Relaxed structures: P4/mmm NbIr(110) on Pmmn Cu3Al(001)

4 cells of NbIr(110) on 3 of Cu3Al(001), with [1-10] along [100]; the film is strained by +3.5% and −0.9% in the plane and −2.0% along its normal. The learned potential PET-MAD placed the film on the substrate, for up to three pairs of terminations. DFT then relaxed up to 6 Å on each side of the interface, with the rest of the substrate held and the rest of the film rigid, and the same atoms of each slab alone.

The interface (18 Al, 54 Cu, 24 Ir and 24 Nb atoms), relaxed in r2SCAN+rVV10:
120
Lattice="4.1751 0 0 0 15.2882 0 0 0 38.4" pbc="T T F"
Cu 2.089 2.546 7.397
Al 2.087 5.094 7.351
Cu 2.089 7.642 7.397
Al 2.087 10.19 7.351
Cu 2.089 12.738 7.397
Al 2.087 15.286 7.351
Cu 0 1.275 7.997
Cu 0.001 3.814 7.997
Cu 0 6.371 7.997
Cu 0.001 8.91 7.997
Cu 0 11.468 7.997
Cu 0.001 14.006 7.997
Cu 2.086 1.273 9.543
Cu 2.088 3.821 9.543
Cu 2.086 6.369 9.543
Cu 2.088 8.917 9.543
Cu 2.086 11.465 9.543
Cu 2.088 14.013 9.543
Cu 0 -0.001 10.229
Cu 0 5.095 10.229
Cu 0 10.191 10.229
Al 4.175 2.548 10.252
Al 4.175 7.644 10.252
Al 4.175 12.74 10.252
Al 2.087 0 11.737
Cu 2.088 2.547 11.734
Al 2.087 5.096 11.737
Cu 2.088 7.643 11.734
Al 2.087 10.192 11.737
Cu 2.088 12.739 11.734
Cu 0 1.27 12.468
Cu 0 3.826 12.468
Cu 0 6.366 12.468
Cu 0 8.923 12.468
Cu 0 11.462 12.468
Cu 0 14.019 12.468
Cu 2.088 1.278 13.918
Cu 2.088 3.818 13.918
Cu 2.088 6.374 13.918
Cu 2.088 8.914 13.918
Cu 2.088 11.47 13.918
Cu 2.088 14.01 13.918
Cu 4.171 0.011 14.655
Al 4.172 2.549 14.72
Cu 4.171 5.087 14.653
Al 4.171 7.656 14.66
Cu 4.175 10.193 14.689
Al 4.171 12.73 14.66
Cu 2.075 7.68 16.14
Cu 2.074 12.713 16.139
Al 2.074 0.042 16.157
Al 2.073 5.063 16.154
Al 2.079 10.195 16.204
Cu 2.078 2.551 16.286
Cu 4.155 6.384 16.812
Cu 4.155 14.01 16.813
Cu 4.159 1.283 16.938
Cu 4.158 3.823 16.932
Cu 4.161 8.937 16.925
Cu 4.159 11.457 16.922
Cu 2.056 6.401 18.257
Cu 2.056 13.996 18.258
Cu 2.056 8.927 18.483
Cu 2.054 11.469 18.472
Cu 2.042 1.242 18.618
Cu 2.043 3.865 18.598
Cu 4.142 5.199 18.97
Al 4.148 7.596 19.038
Al 4.147 12.802 19.035
Cu 4.14 15.197 18.974
Al 4.097 2.56 19.2
Cu 4.105 10.203 19.181
Nb 1.989 6.4 20.923
Nb 1.986 14.028 20.928
Nb 1.895 10.213 21.055
Ir 3.957 0.848 21.204
Nb 1.917 2.574 21.198
Ir 3.958 4.29 21.208
Ir 3.942 8.509 21.243
Ir 3.946 11.916 21.247
Nb 3.967 6.388 22.925
Nb 3.967 14.031 22.928
Ir 1.864 0.636 23.093
Ir 1.864 4.512 23.093
Ir 1.862 8.328 23.09
Ir 1.862 12.11 23.086
Nb 3.96 2.567 23.35
Nb 3.963 10.214 23.359
Nb 1.842 6.387 25.048
Nb 1.842 14.021 25.049
Ir 3.941 0.573 25.105
Nb 1.847 2.557 25.143
Ir 3.941 4.559 25.108
Ir 3.94 8.219 25.101
Ir 3.94 12.198 25.106
Nb 1.852 10.199 25.188
Ir 1.848 0.645 27.098
Nb 3.931 2.58 27.104
Ir 1.848 4.467 27.098
Nb 3.931 6.402 27.104
Ir 1.848 8.289 27.098
Nb 3.931 10.224 27.104
Ir 1.848 12.111 27.098
Nb 3.931 14.046 27.104
Ir 3.942 0.636 29.101
Nb 1.853 2.506 29.115
Ir 3.942 4.458 29.101
Nb 1.853 6.328 29.115
Ir 3.942 8.28 29.101
Nb 1.853 10.15 29.115
Ir 3.942 12.102 29.101
Nb 1.853 13.972 29.115
Ir 1.857 0.597 31.006
Ir 1.857 4.419 31.006
Ir 1.857 8.241 31.006
Ir 1.857 12.063 31.006
Nb 3.956 2.828 31.126
Nb 3.956 6.65 31.126
Nb 3.956 10.472 31.126
Nb 3.956 14.294 31.126

The strained slab of P4/mmm NbIr(110) alone (24 Ir and 24 Nb atoms), relaxed in r2SCAN+rVV10:
48
Lattice="4.1751 0 0 0 15.2882 0 0 0 23.04" pbc="T T F"
Nb 1.821 2.818 6.5
Nb 1.821 6.686 6.492
Nb 1.822 10.461 6.499
Nb 1.821 14.323 6.494
Ir 3.909 0.569 6.657
Ir 3.909 4.36 6.661
Ir 3.908 8.219 6.658
Ir 3.909 12.004 6.662
Ir 1.822 0.66 8.541
Nb 3.912 2.543 8.547
Ir 1.822 4.483 8.535
Nb 3.912 6.358 8.515
Ir 1.822 8.304 8.543
Nb 3.912 10.189 8.55
Ir 1.822 12.127 8.535
Nb 3.912 14.002 8.518
Ir 3.908 0.668 10.521
Nb 1.82 2.596 10.529
Ir 3.908 4.5 10.519
Nb 1.819 6.415 10.517
Ir 3.908 8.312 10.521
Nb 1.82 10.24 10.53
Ir 3.908 12.145 10.52
Nb 1.819 14.059 10.518
Ir 1.82 0.667 12.509
Nb 3.904 2.603 12.515
Ir 1.82 4.489 12.509
Nb 3.904 6.425 12.515
Ir 1.82 8.312 12.509
Nb 3.904 10.247 12.515
Ir 1.82 12.134 12.509
Nb 3.904 14.069 12.515
Ir 3.914 0.659 14.512
Nb 1.826 2.529 14.526
Ir 3.914 4.481 14.512
Nb 1.826 6.351 14.526
Ir 3.914 8.303 14.512
Nb 1.826 10.173 14.526
Ir 3.914 12.125 14.512
Nb 1.826 13.995 14.526
Ir 1.829 0.62 16.417
Ir 1.829 4.442 16.417
Ir 1.829 8.264 16.417
Ir 1.829 12.086 16.417
Nb 3.929 2.851 16.537
Nb 3.929 6.673 16.537
Nb 3.929 10.495 16.537
Nb 3.929 14.317 16.537

The interface (18 Al, 54 Cu, 24 Ir and 24 Nb atoms), relaxed in r2SCAN+rVV10:
120
Lattice="4.1751 0 0 0 15.2882 0 0 0 38.4" pbc="T T F"
Cu 2.086 1.264 7.369
Cu 2.086 3.83 7.368
Cu 2.086 6.36 7.369
Cu 2.086 8.926 7.368
Cu 2.086 11.456 7.369
Cu 2.086 14.022 7.368
Al 4.174 2.549 7.89
Al 4.174 7.645 7.89
Al 4.174 12.741 7.89
Cu 0 5.094 7.97
Cu 0 10.19 7.97
Cu 0 15.286 7.97
Al 2.089 0 9.511
Cu 2.088 2.547 9.526
Al 2.089 5.096 9.511
Cu 2.088 7.643 9.526
Al 2.089 10.192 9.511
Cu 2.088 12.739 9.526
Cu 0 1.281 10.217
Cu 4.175 3.815 10.217
Cu 0 6.377 10.217
Cu 4.175 8.911 10.217
Cu 0 11.474 10.217
Cu 4.175 14.007 10.217
Cu 2.088 1.276 11.697
Cu 2.088 3.819 11.695
Cu 2.088 6.372 11.697
Cu 2.088 8.915 11.695
Cu 2.088 11.468 11.697
Cu 2.088 14.011 11.695
Cu 0 0 12.426
Al 0 2.548 12.438
Cu 0 5.096 12.426
Al 0 7.644 12.438
Cu 0 10.192 12.426
Al 0 12.74 12.438
Al 2.088 0 13.892
Cu 2.088 2.548 13.904
Al 2.088 5.096 13.892
Cu 2.088 7.644 13.904
Al 2.088 10.192 13.892
Cu 2.088 12.74 13.904
Cu 4.172 1.251 14.637
Cu 4.172 3.847 14.638
Cu 4.172 8.906 14.637
Cu 4.172 11.479 14.637
Cu 0.004 6.368 14.702
Cu 0.004 14.017 14.702
Cu 2.078 1.22 16.114
Cu 2.078 3.878 16.114
Cu 2.079 8.864 16.096
Cu 2.079 11.521 16.095
Cu 2.089 6.377 16.216
Cu 2.089 14.009 16.215
Al 4.165 2.549 16.756
Cu 4.162 10.193 16.754
Cu 4.166 5.117 16.913
Al 4.17 7.643 16.934
Al 4.17 12.743 16.932
Cu 4.165 15.27 16.912
Cu 2.083 2.55 18.191
Al 2.071 10.193 18.152
Al 2.083 0.056 18.63
Al 2.085 5.042 18.63
Cu 2.062 7.662 18.627
Cu 2.063 12.723 18.622
Cu 0.018 1.36 18.96
Cu 0.019 3.739 18.96
Cu 4.167 9.005 18.993
Cu 4.168 11.384 18.993
Cu 4.114 6.379 19.212
Cu 4.113 14.007 19.209
Nb 1.923 2.544 20.834
Nb 1.971 10.193 20.875
Ir 3.649 0.494 21.188
Ir 3.649 4.601 21.191
Nb 1.716 6.401 21.2
Ir 3.688 8.132 21.208
Ir 3.689 12.256 21.211
Nb 1.715 13.982 21.196
Nb 3.738 2.543 22.969
Nb 3.749 10.19 22.999
Ir 1.605 0.713 23.069
Ir 1.607 4.389 23.075
Ir 1.619 8.355 23.087
Ir 1.622 12.04 23.094
Nb 3.732 6.358 23.291
Nb 3.732 14.023 23.294
Ir 3.688 0.702 25.094
Nb 1.58 2.54 25.121
Ir 3.689 4.388 25.092
Nb 1.596 6.352 25.09
Ir 3.691 8.33 25.1
Nb 1.579 10.182 25.131
Ir 3.693 12.046 25.098
Nb 1.597 14.006 25.092
Ir 1.592 0.623 27.088
Nb 3.675 2.558 27.093
Ir 1.592 4.445 27.088
Nb 3.675 6.38 27.093
Ir 1.592 8.267 27.088
Nb 3.675 10.202 27.093
Ir 1.592 12.089 27.088
Nb 3.675 14.024 27.093
Ir 3.686 0.614 29.091
Nb 1.597 2.484 29.105
Ir 3.686 4.436 29.091
Nb 1.597 6.306 29.105
Ir 3.686 8.258 29.091
Nb 1.597 10.128 29.105
Ir 3.686 12.08 29.091
Nb 1.597 13.95 29.105
Ir 1.601 0.575 30.996
Ir 1.601 4.397 30.996
Ir 1.601 8.219 30.996
Ir 1.601 12.041 30.996
Nb 3.7 2.806 31.116
Nb 3.7 6.628 31.116
Nb 3.7 10.45 31.116
Nb 3.7 14.272 31.116
